Computed properties of LiLaMgP2 (Pmmm)

LiLaMgP2 was built from LiLaPbP2 (Pmmm; itself a randomly generated crystal) by replacing Pb by Mg.

How was it computed?
The geometry is from PBE (VASP, 520 eV cutoff) under symmetry constraints. Values from the machine-learned potential SevenNet-0 follow a separate relaxation.

Computing times, on virtual CPUs of a shared server
Method | k-points | One run
PBE (VASP) | 9×9×6 | 2.7 min on 1 CPU
SevenNet-0 | n/a | under 1 s on 1 CPU
One run is the wall time to compute the 5-atom cell from scratch, at fixed geometry with those k-points, plus any analysis of its bands, orbitals and charges, which differs between methods.

The density of states is a broadened average over interpolated bands, and can be 20% or more from the value at the Fermi level itself. The formation energy's elemental references include orthorhombic P. The k-mesh alone can make changes of about 3% in the density of states, so its trend here is hardly resolved.

Where are the atoms?
The crystal is orthorhombic (Pmmm). Its primitive cell in JSON:
{"lattice_angstrom": [[4.1044, 0.0, 0.0], [0.0, 0.0, -4.1019], [0.0, 5.7206, 0.0]], "species": ["Li", "P", "P", "La", "Mg"], "fractional": [[0.5, 0.5, 0.0], [0.0, 0.5, 0.7038], [0.0, 0.5, 0.2962], [0.5, 0.0, 0.5], [0.0, 0.0, 0.0]]}

What does the calculation predict?
Property | Method and value
Formation energy (eV/atom) | PBE gives −0.894, SevenNet-0 gives −0.888
Volume per atom (Å³) | PBE gives 19.26, SevenNet-0 gives 19.93
Bulk modulus (GPa) | SevenNet-0 gives 60
Density of states at E_F (states/eV per atom) | PBE gives 0.31

It has no band gap in PBE.

What is known of its stability?
At 0 K, SevenNet-0 finds it unstable, with imaginary vibration in a supercell of 40 atoms (down to 65i cm⁻¹).